Relaxed crystal structures

Mn4PdS8 (C2/m), relaxed in r2SCAN:
{"group": "C2/m", "cell": {"a": 11.905, "b": 6.811, "c": 8.158, "beta": 135.38}, "sites": [["Mn", "4g", 0, 0.2703, 0], ["Mn", "4i", 0.2663, 0, 0.0207], ["Pd", "2c", 0, 0, 0.5], ["S", "4i", 0.0127, 0, 0.2018], ["S", "4i", 0.4619, 0, 0.7503], ["S", "8j", 0.2153, 0.2436, 0.7635]]}

Co9S8 (Fm-3m), relaxed in r2SCAN:
{"group": "Fm-3m", "cell": {"a": 9.724}, "sites": [["Co", "4b", 0.5, 0.5, 0.5], ["Co", "32f", 0.1262, 0.1262, 0.1262], ["S", "8c", 0.25, 0.25, 0.25], ["S", "24e", 0.2613, 0, 0]]}
